Relaxed surfaces of CuAsS (Pnma)

Miller indices refer to the conventional cell with roughly a = 11.3 Å, b = 3.8 Å, c = 5.5 Å. A slab's termination, or an adsorbate's site, needn't be the most stable one. Unless it was free, the lattice is the bulk crystal's, which may come from another functional.

A (100) slab with O added as an adsorbate (As8Cu8OS8), relaxed in RPBE with the first 16 atoms held:
25
Lattice="3.8769 5.5402 0 -3.8769 5.5402 0 0 0 23.9647" pbc="T T F"
S -2.908 6.52 5.881
S 0.969 6.52 5.881
Cu -0.969 5.459 6.262
Cu 2.908 5.459 6.262
As -0.969 3.528 7.694
As -0.969 9.069 7.694
As 0.969 1.866 7.994
As 0.969 7.406 7.994
S -0.969 4.515 9.776
S 2.908 4.515 9.776
Cu -2.908 5.818 9.883
Cu 0.969 5.818 9.883
Cu -0.969 3.048 11.582
Cu -0.969 8.589 11.582
S 0.969 1.745 11.689
S 0.969 7.285 11.689
As -0.815 4.629 13.437
As -2.73 6.235 13.785
As 3.073 4.556 13.905
As 0.552 6.724 13.855
O 2.133 6.052 14.409
Cu 1.224 2.548 15.28
S -0.594 3.889 15.609
Cu 1.225 8.756 15.704
S -0.858 9.259 16.053

A (100) slab with O added as an adsorbate (As8Cu8OS8), relaxed in RPBE with the first 16 atoms held:
25
Lattice="3.8769 5.5402 0 -3.8769 5.5402 0 0 0 23.9647" pbc="T T F"
S -2.908 6.52 5.881
S 0.969 6.52 5.881
Cu -0.969 5.459 6.262
Cu 2.908 5.459 6.262
As -0.969 3.528 7.694
As -0.969 9.069 7.694
As 0.969 1.866 7.994
As 0.969 7.406 7.994
S -0.969 4.515 9.776
S 2.908 4.515 9.776
Cu -2.908 5.818 9.883
Cu 0.969 5.818 9.883
Cu -0.969 3.048 11.582
Cu -0.969 8.589 11.582
S 0.969 1.745 11.689
S 0.969 7.285 11.689
As -0.786 4.55 13.554
As 2.725 4.55 13.554
As -2.908 5.983 13.589
As 0.969 6.395 13.821
O -2.908 6.867 15.021
Cu 0.969 8.323 15.276
Cu 0.969 3.219 15.597
S -1.069 4.013 15.744
S -0.869 9.553 15.744

A (100) slab with O added as an adsorbate (As8Cu8OS8), relaxed in RPBE with the first 16 atoms held:
25
Lattice="3.8769 5.5402 0 -3.8769 5.5402 0 0 0 23.9647" pbc="T T F"
S -2.908 6.52 5.881
S 0.969 6.52 5.881
Cu -0.969 5.459 6.262
Cu 2.908 5.459 6.262
As -0.969 3.528 7.694
As -0.969 9.069 7.694
As 0.969 1.866 7.994
As 0.969 7.406 7.994
S -0.969 4.515 9.776
S 2.908 4.515 9.776
Cu -2.908 5.818 9.883
Cu 0.969 5.818 9.883
Cu -0.969 3.048 11.582
Cu -0.969 8.589 11.582
S 0.969 1.745 11.689
S 0.969 7.285 11.689
As 2.908 4.59 13.514
As -0.969 4.653 13.498
As -2.919 6.306 13.773
As 0.98 6.306 13.772
Cu 0.905 2.68 15.221
Cu 1.033 8.219 15.22
S -0.97 3.848 15.64
S -0.969 9.129 15.731
O 2.909 4.592 16.866
